Relaxed structures: WS2 on GaTe

In the stack, the two sheets are strained by up to about 3% to share a cell.

The stack (Ga8S14Te8W7), relaxed in r2SCAN+rVV10:
37
Lattice="8.264 0 0 -4.132 7.1568 0 0 0 25.7195" pbc="T T F"
Te 0 2.385 7.023
Te 4.132 2.385 7.024
Te -2.066 5.964 7.023
Te 2.066 5.964 7.023
Ga 0 0 8.257
Ga -2.066 3.578 8.257
Ga 2.066 3.579 8.256
Ga 0 7.155 8.257
Ga 0 0 10.69
Ga -2.065 3.58 10.689
Ga 2.064 3.579 10.685
Ga 0 7.153 10.688
Te 0.004 2.39 11.929
Te 4.127 2.382 11.914
Te -2.067 5.964 11.931
Te 2.068 5.961 11.93
S 2.082 0.515 15.574
S -0.876 1.529 15.577
S 4.446 2.557 15.591
S 1.494 3.579 15.569
S -1.46 4.598 15.572
S 3.853 5.622 15.573
S 0.896 6.648 15.576
W 0.31 0.17 17.155
W 5.622 1.191 17.164
W 2.671 2.217 17.159
W -0.28 3.236 17.154
W 5.034 4.261 17.16
W 2.081 5.283 17.154
W -0.872 6.304 17.156
S 2.079 0.511 18.737
S -0.87 1.534 18.739
S 4.442 2.557 18.743
S 1.489 3.58 18.736
S -1.459 4.6 18.738
S 3.852 5.624 18.737
S 0.899 6.643 18.739
